Relaxed point defects in CuGa2AsTe2 (I-4m2)

Each is one defect in a periodic cell, named by the atoms that it adds and removes. Nearby atoms may have rearranged, and its site needn't be the most stable one. Unless it was free, the lattice is the bulk crystal's, which may come from another functional.

Te in place of one Cu atom (As9Cu8Ga18Te19, charge +1), loosely relaxed in r2SCAN+rVV10:
54
Lattice="12.4226 0 0 0 12.4226 0 6.2113 6.2113 8.8776" pbc="T T T"
Cu 4.284 12.349 0.04
Te 0.633 0.758 0.64
Te 2.038 4.138 1.389
Te 6.21 4.11 1.411
Te 10.341 4.149 1.423
Te 2.043 8.182 1.378
Te 6.227 8.243 1.402
Te 10.357 8.263 1.401
Te 6.465 12.395 1.427
Te 10.388 12.443 1.455
Te 2.794 12.113 2.105
Ga 6.183 6.182 3.028
Ga 14.441 6.15 3.035
Ga 6.248 10.284 3.034
Ga 14.378 14.509 3.044
Ga 10.315 6.202 3.059
Ga 10.363 10.253 3.079
Ga 6.181 14.478 3.055
Ga 10.287 14.558 3.114
Ga 14.425 9.966 3.241
As 4.097 6.153 4.353
As 8.242 6.2 4.405
As 12.378 6.181 4.419
As 4.185 10.295 4.427
As 8.29 10.355 4.423
As 4.091 14.521 4.378
As 8.225 14.508 4.447
As 12.358 14.476 4.447
As 12.354 10.282 4.513
Ga 4.164 4.102 5.733
Ga 4.03 8.19 5.68
Ga 4.093 12.437 5.719
Ga 12.373 4.13 5.794
Ga 8.202 4.156 5.816
Ga 12.287 8.193 5.85
Ga 8.232 8.259 5.758
Ga 8.244 12.429 5.785
Ga 12.385 12.408 5.802
Te 6.05 8.583 7.227
Te 14.496 16.524 7.341
Te 14.437 8.318 7.361
Te 10.312 12.408 7.406
Te 14.475 12.416 7.376
Te 6.158 12.602 7.364
Te 10.304 16.547 7.413
Te 6.121 16.774 7.391
Te 10.227 8.234 7.499
Cu 14.621 6.196 8.702
Cu 14.478 10.352 8.847
Cu 18.591 10.564 8.835
Cu 14.49 14.471 8.829
Cu 6.183 14.678 8.803
Cu 10.335 10.343 8.865
Cu 10.344 14.466 8.861

As in place of one Cu atom (As10Cu8Ga18Te18, charge +2), loosely relaxed in r2SCAN+rVV10:
54
Lattice="12.4226 0 0 0 12.4226 0 6.2113 6.2113 8.8776" pbc="T T T"
Cu 12.424 4.214 0.008
Cu 12.439 8.274 0.091
Te 2.081 4.078 1.432
Te 6.222 4.126 1.435
Te 10.36 4.138 1.428
Te 10.345 8.248 1.447
Te 6.227 8.265 1.443
Te 6.285 12.417 1.448
Te 10.288 12.393 1.446
Te 2.117 8.246 1.47
Te 2.329 12.319 1.681
Ga 6.207 6.19 3.046
Ga 10.36 6.183 3.076
Ga 14.464 6.151 3.052
Ga 6.21 10.325 3.053
Ga 10.383 10.26 3.101
Ga 6.213 14.495 3.061
Ga 14.503 14.519 3.145
Ga 10.378 14.55 3.094
Ga 14.485 10.217 3.184
As 4.125 6.199 4.387
As 8.274 6.215 4.41
As 12.415 6.206 4.436
As 4.153 10.366 4.435
As 8.289 10.381 4.401
As 8.279 14.492 4.433
As 12.406 10.337 4.483
As 4.169 14.501 4.462
As 12.422 14.485 4.459
Ga 4.006 8.277 5.688
Ga 8.303 8.297 5.726
Ga 12.394 4.149 5.793
Ga 4.048 4.172 5.762
Ga 8.341 4.168 5.771
Ga 12.358 8.254 5.822
Ga 4.11 12.425 5.813
Ga 8.281 12.424 5.802
Ga 12.397 12.419 5.824
Te 6.107 8.551 7.195
Te 10.285 8.296 7.439
Te 14.455 8.327 7.4
Te 10.331 12.437 7.433
Te 14.475 12.437 7.424
Te 6.204 12.502 7.416
Te 6.182 16.499 7.416
Te 10.349 16.576 7.44
Te 14.461 16.553 7.417
Cu 14.482 6.224 8.775
Cu 10.411 6.216 8.865
As 6.356 6.356 8.871
Cu 10.355 10.36 8.873
Cu 14.487 10.365 8.872
Cu 10.366 14.493 8.873
Cu 14.487 14.486 8.872

As in place of one Cu atom (As10Cu8Ga18Te18, charge +1, atomic moments summing to 0.6 μB), relaxed in r2SCAN+rVV10:
54
Lattice="12.4226 0 0 0 12.4226 0 6.2113 6.2113 8.8776" pbc="T T T"
Cu 4.098 4.149 0.015
Cu 8.241 4.155 -0.001
Cu 12.369 4.215 0.012
Cu 4.124 8.282 0.023
Cu 8.258 8.308 0.015
Cu 4.239 12.408 0.004
Cu 8.475 12.443 0.036
Cu 12.404 8.292 0.115
Te 6.183 4.119 1.45
Te 6.355 12.408 1.425
Te 10.622 12.402 1.376
Te 2.03 4.076 1.451
Te 10.317 4.132 1.455
Te 2.084 8.255 1.503
Te 6.201 8.273 1.468
Te 10.318 8.274 1.49
Te 2.381 12.302 1.748
Ga 10.341 10.395 3.043
Ga 10.362 14.438 3.024
Ga 14.42 6.149 3.071
Ga 6.178 6.186 3.06
Ga 10.318 6.185 3.088
Ga 6.183 10.351 3.072
Ga 6.196 14.463 3.059
Ga 14.413 10.22 3.241
Ga 14.464 14.501 3.16
As 4.088 6.199 4.397
As 8.239 6.194 4.431
As 8.274 10.392 4.389
As 8.284 14.442 4.386
As 12.374 6.201 4.458
As 12.332 10.334 4.516
As 4.108 10.379 4.463
As 4.147 14.505 4.466
As 12.385 14.485 4.468
Ga 8.329 4.086 5.726
Ga 8.269 8.31 5.71
Ga 16.361 8.277 5.702
Ga 12.392 4.137 5.812
Ga 4.04 4.169 5.775
Ga 12.321 8.252 5.848
Ga 8.249 12.416 5.799
Ga 12.369 12.425 5.84
Ga 16.497 12.442 5.838
Te 6.064 8.563 7.173
Te 14.417 8.299 7.443
Te 6.179 12.519 7.431
Te 6.214 16.489 7.369
Te 10.331 16.561 7.434
Te 14.464 16.6 7.45
Te 10.247 8.294 7.458
Te 10.293 12.441 7.451
Te 14.44 12.457 7.453
As 7.175 6.38 8.276

Cu in place of one Te atom (As9Cu10Ga18Te17, charge -1), relaxed in r2SCAN+rVV10:
54
Lattice="12.4226 0 0 0 12.4226 0 6.2113 6.2113 8.8776" pbc="T T T"
Cu 0.056 4.149 0.038
Cu 12.368 8.325 0.041
Cu 4.201 12.397 0.025
Cu 8.228 4.102 0.067
Cu 4.385 4.271 0.118
Cu 7.863 7.995 0.372
Cu 5.918 6.475 0.465
Te 2.173 4.165 1.448
Te 2.145 8.292 1.441
Te 10.393 4.158 1.466
Te 10.22 8.283 1.464
Te 6.239 12.085 1.515
Te 2.109 12.406 1.454
Te 10.372 12.389 1.451
Te 6.329 4.176 1.736
Ga 6.544 7.504 2.525
Ga 6.161 14.289 2.992
Ga 10.37 6.216 3.136
Ga 14.598 6.221 3.13
Ga 14.54 10.347 3.104
Ga 10.319 10.355 3.129
Ga 10.334 14.476 3.056
Ga 14.528 14.493 3.054
Ga 6.184 9.925 3.194
As 4.336 6.298 4.279
As 8.225 6.387 4.316
As 12.48 6.226 4.44
As 12.438 10.299 4.421
As 4.146 14.474 4.444
As 8.239 14.49 4.393
As 12.43 14.5 4.387
As 4.118 10.33 4.536
As 8.292 10.371 4.528
Ga 8.161 4.231 5.643
Ga 4.138 4.224 5.696
Ga 12.451 12.408 5.709
Ga 12.433 4.14 5.782
Ga 16.499 8.195 5.83
Ga 4.089 12.419 5.82
Ga 8.17 12.463 5.782
Ga 8.363 8.297 5.889
Ga 12.438 8.257 5.865
Te 10.384 12.425 7.346
Te 10.297 16.63 7.327
Te 6.217 8.317 7.437
Te 14.427 12.396 7.448
Te 14.481 16.423 7.418
Te 6.183 16.6 7.388
Te 14.478 8.233 7.519
Te 6.166 12.463 7.468
Te 10.421 8.347 7.552
Cu 10.333 14.507 8.726
Cu 6.233 6.223 8.875
Cu 14.472 18.494 8.873

Cu in place of one Te atom (As9Cu10Ga18Te17, charge -3), loosely relaxed in r2SCAN+rVV10:
54
Lattice="12.4226 0 0 0 12.4226 0 6.2113 6.2113 8.8776" pbc="T T T"
Cu 4.192 0.062 0.033
Cu 8.315 0.27 0.025
Cu 0.037 12.406 0.012
Cu 4.165 4.099 0.072
Cu 8.231 4.339 0.105
Cu 8.161 8.893 0.443
Cu 6.219 7.661 0.848
Te 2.07 4.114 1.489
Te 10.377 4.173 1.501
Te 2.081 8.25 1.503
Te 10.419 8.38 1.519
Te 2.122 12.409 1.499
Te 6.268 12.368 1.459
Te 10.413 12.461 1.503
Te 6.194 4.037 1.581
Ga 6.533 9.607 2.268
Ga 5.937 6.445 2.796
Ga 14.465 6.169 3.141
Ga 10.273 6.259 3.128
Ga 6.121 14.367 3.125
Ga 10.329 14.518 3.148
Ga 14.537 14.484 3.145
Ga 2.352 10.325 3.157
Ga 10.484 10.422 3.229
As 4.621 10.176 4.096
As 8.13 6.233 4.345
As 8.276 10.29 4.293
As 4.108 6.135 4.455
As 12.378 6.274 4.483
As 12.621 10.457 4.516
As 8.242 14.441 4.482
As 12.433 14.523 4.499
As 4.096 14.35 4.566
Ga 4.216 8.306 5.64
Ga 8.237 4.156 5.748
Ga 8.31 8.292 5.727
Ga 4.115 4.055 5.771
Ga 12.435 4.191 5.838
Ga 16.142 11.996 5.834
Ga 8.172 12.294 5.779
Ga 12.497 8.376 5.852
Ga 12.47 12.504 5.98
Te 6.242 8.268 7.396
Te 10.363 8.315 7.398
Te 14.617 8.542 7.406
Te 6.085 12.368 7.369
Te 10.284 12.371 7.443
Te 6.203 16.547 7.431
Te 10.343 16.624 7.45
Te 14.519 16.808 7.442
Te 14.207 12.87 7.913
Cu 10.175 14.485 8.745
Cu 6.22 14.408 8.838
Cu 6.212 10.33 8.874

Cu in place of one Te atom (As9Cu10Ga18Te17, charge -2, atomic moments summing to 0.6 μB), loosely relaxed in r2SCAN+rVV10:
54
Lattice="12.4226 0 0 0 12.4226 0 6.2113 6.2113 8.8776" pbc="T T T"
Cu 4.181 0.047 0.019
Cu 8.301 0.257 0.025
Cu 0.026 12.419 0.009
Cu 4.171 4.09 0.06
Cu 8.251 4.337 0.07
Cu 8.106 8.851 0.462
Cu 6.178 7.613 0.873
Te 6.252 12.342 1.449
Te 6.216 4.026 1.54
Te 2.086 4.117 1.48
Te 10.383 4.171 1.485
Te 2.095 8.269 1.5
Te 10.38 8.379 1.534
Te 2.112 12.418 1.48
Te 10.401 12.461 1.494
Ga 6.418 9.6 2.345
Ga 6.091 6.34 2.868
Ga 10.318 6.24 3.123
Ga 14.507 6.173 3.122
Ga 2.294 10.351 3.148
Ga 6.131 14.346 3.125
Ga 10.326 14.519 3.13
Ga 14.524 14.483 3.128
Ga 10.462 10.433 3.224
As 4.535 10.241 4.148
As 8.267 10.293 4.304
As 4.154 6.168 4.442
As 8.191 6.225 4.378
As 12.418 6.276 4.47
As 12.591 10.453 4.514
As 4.095 14.384 4.545
As 8.243 14.433 4.471
As 12.425 14.528 4.48
Ga 4.209 8.325 5.663
Ga 8.306 8.303 5.746
Ga 4.115 4.075 5.788
Ga 8.215 4.126 5.756
Ga 12.424 4.192 5.819
Ga 12.494 8.368 5.845
Ga 8.179 12.298 5.782
Ga 16.223 12.097 5.854
Ga 12.469 12.512 5.95
Te 6.237 8.28 7.4
Te 10.37 8.306 7.398
Te 14.607 8.519 7.405
Te 6.111 12.391 7.392
Te 10.31 12.368 7.444
Te 6.191 16.555 7.443
Te 10.328 16.624 7.426
Te 14.487 16.792 7.457
Te 14.26 12.847 7.849
Cu 10.174 14.489 8.724
Cu 6.224 10.336 8.875
Cu 18.625 14.425 8.873

Cu in place of one As atom (As8Cu10Ga18Te18, charge +2), relaxed in r2SCAN+rVV10:
54
Lattice="12.4226 0 0 0 12.4226 0 6.2113 6.2113 8.8776" pbc="T T T"
Cu 8.326 0.031 0.004
Cu 12.308 0.033 0.007
Cu 12.34 4.124 0.009
Cu 8.34 4.17 0.015
Cu 12.426 8.296 0.009
Cu 4.162 0.068 0.073
Cu 4.132 4.005 0.116
Te 2.127 8.261 1.376
Te 6.209 8.275 1.373
Te 10.354 8.297 1.431
Te 2.018 12.337 1.404
Te 2.011 4.145 1.464
Te 6.27 4.128 1.456
Te 6.268 12.408 1.456
Te 10.382 4.08 1.574
Te 10.371 12.509 1.602
Ga 2.652 2.012 2.731
Ga 6.203 6.23 3.031
Ga 6.21 10.301 3.04
Ga 10.322 6.239 3.059
Ga 14.524 6.245 3.07
Ga 10.331 10.338 3.078
Ga 14.507 10.277 3.069
Ga 6.301 14.472 3.064
Ga 10.475 14.502 3.387
As 4.155 6.235 4.411
As 8.247 6.237 4.408
As 12.422 6.246 4.382
As 4.15 10.338 4.403
As 8.251 10.334 4.422
As 12.423 10.31 4.407
As 4.267 14.491 4.498
As 8.276 14.489 4.532
Ga 12.38 4.199 5.726
Ga 12.388 12.366 5.735
Ga 4.102 4.2 5.788
Ga 8.147 4.196 5.789
Ga 4.132 8.289 5.78
Ga 8.219 8.28 5.78
Ga 12.429 8.268 5.833
Ga 4.114 12.363 5.797
Ga 8.157 12.368 5.819
Cu 11.165 14.494 5.822
Te 6.178 8.302 7.419
Te 10.321 8.279 7.39
Te 14.515 8.322 7.425
Te 10.305 12.315 7.396
Te 14.453 12.462 7.398
Te 10.285 16.646 7.369
Te 14.447 16.599 7.386
Te 6.132 12.429 7.475
Te 6.132 16.598 7.46
Cu 10.384 14.475 8.686
Cu 14.508 14.522 8.835

Cu in place of one As atom (As8Cu10Ga18Te18, charge -2), relaxed in r2SCAN+rVV10:
54
Lattice="12.4226 0 0 0 12.4226 0 6.2113 6.2113 8.8776" pbc="T T T"
Cu 4.155 4.172 0.022
Cu 0.025 8.298 0
Cu 12.415 4.135 0.083
Cu 12.434 12.449 0.068
Te 6.27 4.148 1.447
Te 2.132 8.246 1.417
Te 10.34 8.226 1.397
Te 6.241 8.272 1.44
Te 2.149 12.443 1.441
Te 2.115 4.077 1.475
Te 6.265 12.436 1.453
Te 10.357 12.451 1.512
Te 10.39 4.024 1.585
Ga 10.347 10.296 3.015
Ga 14.498 10.346 3
Ga 6.209 6.207 3.094
Ga 10.375 6.19 3.081
Ga 14.462 6.172 3.05
Ga 6.214 10.343 3.071
Ga 6.232 14.493 3.098
Ga 14.414 14.414 3.281
Ga 10.421 14.337 3.453
As 4.127 6.195 4.436
As 12.421 10.291 4.36
As 4.135 10.355 4.417
As 8.285 10.356 4.436
As 4.208 14.487 4.423
Cu 12.48 14.545 4.433
As 8.288 6.202 4.453
As 12.421 6.272 4.451
As 8.223 14.487 4.513
Ga 12.272 12.489 5.421
Ga 12.353 4.053 5.59
Ga 4.109 4.108 5.821
Ga 4.139 8.278 5.78
Ga 8.273 8.282 5.799
Ga 12.422 8.298 5.771
Ga 4.122 12.441 5.792
Ga 8.275 4.142 5.872
Ga 8.229 12.415 5.861
Te 14.38 12.464 7.287
Te 6.204 8.307 7.433
Te 10.366 8.331 7.418
Te 14.498 8.337 7.423
Te 10.387 12.425 7.361
Te 10.374 16.637 7.425
Te 14.438 16.606 7.396
Te 6.156 12.406 7.476
Te 6.179 16.616 7.46
Cu 10.385 14.503 8.803
Cu 14.49 14.486 8.792
Cu 14.528 6.222 8.85
Cu 10.399 6.252 8.872
Cu 14.571 10.43 8.871

Cu in place of one As atom (As8Cu10Ga18Te18, charge -4), loosely relaxed in r2SCAN+rVV10:
54
Lattice="12.4226 0 0 0 12.4226 0 6.2113 6.2113 8.8776" pbc="T T T"
Cu 12.389 4.207 0.023
Cu 8.288 12.419 0.023
Cu 4.103 4.065 0.095
Cu 8.311 4.1 0.056
Cu 12.385 12.434 0.053
Cu 4.095 12.465 0.088
Te 2.176 8.289 1.372
Te 6.227 8.273 1.379
Te 2.034 4.086 1.483
Te 6.22 4.098 1.491
Te 10.409 8.302 1.458
Te 6.215 12.44 1.491
Te 2.046 12.497 1.518
Te 10.337 12.479 1.546
Te 10.377 4.087 1.558
Ga 14.435 6.206 2.995
Ga 14.432 10.349 3.013
Ga 6.183 6.219 3.057
Ga 10.399 6.207 3.064
Ga 6.18 10.321 3.059
Ga 10.402 10.372 3.083
Ga 6.161 14.481 3.24
Ga 11.015 14.474 3.439
Ga 13.753 14.45 3.466
As 8.4 14.478 4.346
As 4.101 6.188 4.413
As 8.273 6.21 4.409
As 8.271 10.342 4.414
As 4.105 10.359 4.425
As 3.956 14.477 4.36
As 12.432 6.146 4.455
As 12.435 10.413 4.486
Ga 12.692 16.082 5.321
Ga 12.727 12.859 5.372
Ga 12.415 8.266 5.705
Ga 4.107 4.065 5.796
Ga 8.269 4.086 5.776
Ga 4.115 8.269 5.771
Ga 8.241 8.272 5.788
Ga 4.109 12.483 5.794
Ga 8.279 12.461 5.77
Cu 11.017 14.502 6.02
Te 10.399 12.285 7.317
Te 10.368 16.702 7.347
Te 6.175 8.326 7.438
Te 10.347 8.284 7.396
Te 14.468 8.285 7.412
Te 6.204 12.464 7.387
Te 6.199 16.63 7.398
Te 14.479 16.596 7.415
Te 14.51 12.398 7.451
Cu 10.392 14.475 8.615
Cu 6.256 14.534 8.849
Cu 14.556 14.502 8.845

Cu in place of one As atom (As8Cu10Ga18Te18, charge -1, atomic moments summing to 0.6 μB), loosely relaxed in r2SCAN+rVV10:
54
Lattice="12.4226 0 0 0 12.4226 0 6.2113 6.2113 8.8776" pbc="T T T"
Cu 4.134 4.181 0.028
Cu 12.435 4.154 0.049
Cu 12.413 12.44 0.043
Te 6.252 4.147 1.45
Te 2.116 8.206 1.432
Te 6.247 8.262 1.441
Te 10.364 8.284 1.42
Te 2.149 12.362 1.387
Te 2.088 4.044 1.495
Te 10.389 4.107 1.52
Te 6.28 12.424 1.456
Te 10.377 12.496 1.526
Ga 10.366 10.348 3.049
Ga 14.516 10.302 3.01
Ga 14.44 6.138 3.077
Ga 6.198 6.205 3.097
Ga 10.353 6.234 3.082
Ga 6.225 10.328 3.071
Ga 6.226 14.487 3.091
Ga 14.396 14.28 3.201
Ga 10.417 14.497 3.34
As 4.112 6.18 4.436
As 4.151 10.343 4.418
As 12.45 10.319 4.382
As 8.295 10.363 4.437
As 4.173 14.453 4.402
Cu 12.49 14.559 4.434
As 8.274 6.218 4.453
As 12.387 6.239 4.47
As 8.249 14.517 4.491
Ga 12.432 12.488 5.53
Ga 12.218 4.039 5.672
Ga 4.075 4.084 5.793
Ga 4.137 8.266 5.774
Ga 8.258 8.292 5.801
Ga 12.419 8.293 5.779
Ga 4.167 12.42 5.791
Ga 8.281 12.432 5.825
Ga 8.231 4.161 5.863
Te 10.431 12.448 7.347
Te 6.191 8.311 7.433
Te 10.356 8.349 7.414
Te 14.501 8.32 7.419
Te 14.464 12.46 7.352
Te 6.136 16.601 7.445
Te 14.406 16.578 7.376
Te 6.215 12.424 7.45
Te 10.295 16.634 7.482
Cu 14.534 6.203 8.842
Cu 10.375 14.481 8.832
Cu 14.512 14.505 8.825
Cu 10.436 6.289 8.871
Cu 14.54 10.4 8.873
Cu 6.237 14.509 8.875

Cu in place of one As atom (As8Cu10Ga18Te18, charge -3, atomic moments summing to 0.7 μB), loosely relaxed in r2SCAN+rVV10:
54
Lattice="12.4226 0 0 0 12.4226 0 6.2113 6.2113 8.8776" pbc="T T T"
Cu 8.311 4.145 0.023
Cu 12.39 4.202 0.029
Cu 8.288 12.43 0.016
Cu 4.104 4.055 0.12
Cu 12.391 12.444 0.059
Cu 4.1 12.475 0.092
Te 2.18 8.281 1.363
Te 6.233 8.265 1.378
Te 10.4 8.281 1.445
Te 2.027 4.072 1.503
Te 6.24 4.109 1.487
Te 6.225 12.443 1.485
Te 2.055 12.497 1.518
Te 10.387 4.081 1.554
Te 10.344 12.486 1.551
Ga 14.443 6.213 3.004
Ga 6.185 10.317 3.049
Ga 14.445 10.342 3.002
Ga 6.185 6.221 3.063
Ga 10.393 6.207 3.081
Ga 10.383 10.355 3.067
Ga 6.178 14.477 3.213
Ga 10.951 14.435 3.466
Ga 13.836 14.468 3.472
As 4.105 6.187 4.418
As 8.27 6.209 4.419
As 8.267 10.336 4.411
As 4.114 10.355 4.415
As 4.001 14.482 4.373
As 8.391 14.479 4.38
As 12.437 6.16 4.458
As 12.431 10.393 4.453
Ga 12.616 12.814 5.302
Ga 12.671 16.109 5.326
Ga 12.415 8.266 5.733
Ga 4.115 4.073 5.807
Ga 8.259 4.097 5.799
Ga 4.125 8.271 5.766
Ga 8.245 8.272 5.791
Ga 8.273 12.439 5.781
Ga 4.127 12.468 5.778
Cu 10.994 14.509 6.028
Te 10.403 12.279 7.328
Te 6.179 8.326 7.435
Te 10.349 8.293 7.405
Te 14.483 8.302 7.414
Te 14.471 12.437 7.377
Te 6.201 12.459 7.402
Te 6.193 16.629 7.422
Te 14.476 16.601 7.415
Te 10.366 16.709 7.362
Cu 10.401 14.475 8.62
Cu 14.557 14.496 8.829
Cu 6.257 14.532 8.858

Cu in place of one Ga atom (As9Cu10Ga17Te18, charge -2), relaxed in r2SCAN+rVV10:
54
Lattice="12.4226 0 0 0 12.4226 0 6.2113 6.2113 8.8776" pbc="T T T"
Cu 0.013 8.28 0.001
Cu 4.125 12.42 0.003
Cu 12.421 12.431 0.017
Te 2.113 4.127 1.435
Te 6.241 4.113 1.44
Te 10.382 4.126 1.449
Te 2.114 8.278 1.436
Te 6.238 8.268 1.434
Te 10.368 8.28 1.451
Te 2.078 12.409 1.484
Te 6.221 12.401 1.46
Te 10.358 12.408 1.479
Ga 14.477 6.2 3.047
Ga 6.207 6.191 3.059
Ga 10.362 6.202 3.06
Ga 6.197 10.318 3.096
Ga 10.424 10.318 3.122
Ga 14.398 10.308 3.12
Ga 6.198 14.475 3.097
Ga 10.412 14.496 3.11
Ga 14.411 14.503 3.109
As 4.132 6.207 4.426
As 8.281 6.209 4.427
As 12.42 6.225 4.433
As 4.112 10.362 4.437
As 8.291 10.364 4.429
As 4.111 14.47 4.437
As 8.292 14.475 4.431
As 12.409 10.46 4.544
As 12.408 14.414 4.511
Ga 12.404 4.104 5.725
Ga 12.409 8.332 5.736
Ga 4.118 4.121 5.785
Ga 8.27 4.124 5.786
Ga 4.121 8.291 5.786
Ga 8.275 8.294 5.784
Cu 12.427 12.444 5.804
Ga 8.331 12.418 5.851
Ga 16.494 12.416 5.861
Te 6.203 8.298 7.415
Te 10.349 8.29 7.412
Te 14.475 8.287 7.411
Te 6.21 12.444 7.399
Te 10.417 12.432 7.37
Te 14.425 12.422 7.396
Te 6.197 16.585 7.418
Te 10.349 16.579 7.406
Te 14.467 16.568 7.405
Cu 10.367 10.379 8.843
Cu 10.364 14.469 8.836
Cu 14.514 14.465 8.848
Cu 6.233 10.369 8.869
Cu 14.524 10.366 8.859
Cu 14.497 18.623 8.873

Cu in place of one Ga atom (As9Cu10Ga17Te18, charge -1, atomic moments summing to 0.8 μB), relaxed in r2SCAN+rVV10:
54
Lattice="12.4226 0 0 0 12.4226 0 6.2113 6.2113 8.8776" pbc="T T T"
Cu 12.422 0.013 0.016
Cu 0.018 8.286 0.001
Cu 4.126 12.423 0.002
Te 2.11 4.123 1.435
Te 6.245 4.122 1.441
Te 2.118 8.275 1.432
Te 6.244 8.274 1.433
Te 10.385 4.126 1.45
Te 10.377 8.284 1.45
Te 2.08 12.403 1.477
Te 6.223 12.406 1.455
Te 10.363 12.408 1.476
Ga 14.475 6.197 3.046
Ga 6.203 6.195 3.063
Ga 10.351 6.202 3.065
Ga 6.194 10.319 3.092
Ga 10.412 10.317 3.123
Ga 14.399 10.302 3.114
Ga 6.196 14.467 3.095
Ga 10.394 14.474 3.119
Ga 14.421 14.486 3.103
As 4.129 6.206 4.425
As 8.277 6.205 4.431
As 12.418 6.218 4.43
As 4.113 10.357 4.431
As 8.288 10.357 4.429
As 4.115 14.475 4.436
As 8.286 14.472 4.441
As 12.412 10.456 4.538
As 12.419 14.421 4.512
Ga 12.403 4.106 5.739
Ga 12.399 8.321 5.735
Ga 4.122 4.123 5.787
Ga 8.264 4.122 5.792
Ga 4.126 8.286 5.783
Ga 8.269 8.287 5.786
Ga 8.312 12.401 5.848
Cu 12.421 12.442 5.801
Ga 16.505 12.41 5.844
Te 6.203 8.301 7.418
Te 10.349 8.299 7.413
Te 14.476 8.297 7.406
Te 6.206 12.446 7.411
Te 10.417 12.439 7.366
Te 14.435 12.44 7.39
Te 6.196 16.59 7.424
Te 10.347 16.582 7.411
Te 14.476 16.579 7.412
Cu 10.365 10.38 8.848
Cu 10.37 14.468 8.838
Cu 14.524 14.47 8.848
Cu 14.499 6.211 8.876
Cu 6.231 10.37 8.872
Cu 14.523 10.37 8.857

Ga in place of one Te atom (As9Cu9Ga19Te17, charge +1), relaxed in r2SCAN+rVV10:
54
Lattice="12.4226 0 0 0 12.4226 0 6.2113 6.2113 8.8776" pbc="T T T"
Cu 12.403 0.022 0.03
Cu 4.14 0.052 0.043
Cu 4.167 4.142 0.048
Cu 8.264 4.153 0.039
Cu 12.424 4.156 0.031
Cu 8.228 0.049 0.059
Cu 12.426 8.285 0.089
Ga 6.251 8.275 1.336
Te 2.092 4.142 1.478
Te 6.23 4.102 1.505
Te 10.364 4.141 1.476
Te 2.19 8.284 1.494
Te 10.255 8.28 1.468
Te 2.069 12.419 1.482
Te 6.19 12.4 1.52
Te 10.342 12.419 1.478
Ga 6.192 6.271 2.975
Ga 6.123 10.116 2.977
Ga 10.316 6.185 3.121
Ga 14.516 6.18 3.135
Ga 10.277 10.351 3.126
Ga 14.489 10.358 3.139
Ga 6.182 14.442 3.127
Ga 10.314 14.483 3.101
Ga 14.485 14.483 3.103
As 8.237 6.232 4.449
As 12.413 6.229 4.449
As 8.202 10.347 4.438
As 12.388 10.337 4.441
As 12.402 14.493 4.443
As 4.169 6.216 4.463
As 4.142 10.359 4.459
As 4.117 14.48 4.485
As 8.261 14.483 4.481
Ga 4.092 4.119 5.835
Ga 8.196 4.127 5.816
Ga 12.379 4.14 5.789
Ga 4.102 8.289 5.816
Ga 8.242 8.297 5.816
Ga 12.386 8.283 5.832
Ga 4.132 12.386 5.827
Ga 8.243 12.385 5.818
Ga 12.405 12.412 5.787
Te 10.32 8.322 7.449
Te 10.363 12.413 7.433
Te 14.475 12.42 7.415
Te 10.33 16.651 7.445
Te 6.184 8.314 7.453
Te 14.467 8.312 7.452
Te 6.203 12.464 7.467
Te 6.162 16.584 7.477
Te 14.415 16.626 7.472
Cu 10.356 14.514 8.775
Cu 14.415 14.479 8.817

Ga in place of one Te atom (As9Cu9Ga19Te17, charge -1), relaxed in r2SCAN+rVV10:
54
Lattice="12.4226 0 0 0 12.4226 0 6.2113 6.2113 8.8776" pbc="T T T"
Cu 4.17 0.068 0.049
Cu 8.259 0.051 0.039
Cu 0.007 4.127 0.009
Cu 8.254 4.167 0.049
Cu 12.428 12.427 0.012
Cu 4.175 4.124 0.056
Cu 12.457 8.263 0.068
Ga 6.336 8.216 1.276
Te 10.291 8.28 1.437
Te 2.089 4.131 1.475
Te 6.221 4.112 1.538
Te 10.368 4.123 1.469
Te 2.226 8.273 1.473
Te 2.09 12.415 1.475
Te 6.224 12.409 1.517
Te 10.367 12.411 1.469
Ga 6.077 6.408 2.912
Ga 6.191 10.077 2.883
Ga 10.286 6.198 3.095
Ga 14.513 6.185 3.124
Ga 10.33 10.341 3.112
Ga 14.542 10.35 3.123
Ga 6.214 14.459 3.099
Ga 10.348 14.475 3.101
Ga 14.526 14.482 3.106
As 8.196 6.211 4.398
As 12.398 6.239 4.417
As 4.202 10.343 4.422
As 8.236 10.323 4.398
As 12.436 10.344 4.434
As 12.438 14.494 4.448
As 4.145 6.19 4.464
As 4.154 14.474 4.485
As 8.291 14.471 4.477
Ga 4.141 4.138 5.81
Ga 8.263 4.152 5.786
Ga 12.437 4.162 5.775
Ga 4.1 8.285 5.788
Ga 8.27 8.269 5.771
Ga 12.411 8.288 5.822
Ga 4.112 12.369 5.811
Ga 8.267 12.363 5.791
Ga 12.441 12.417 5.806
Te 6.194 8.288 7.415
Te 10.327 8.319 7.42
Te 14.476 8.337 7.446
Te 6.216 12.43 7.445
Te 10.373 12.389 7.426
Te 10.382 16.671 7.419
Te 14.497 16.652 7.41
Te 14.489 12.457 7.454
Te 6.223 16.56 7.455
Cu 10.357 14.523 8.706
Cu 14.434 14.568 8.796
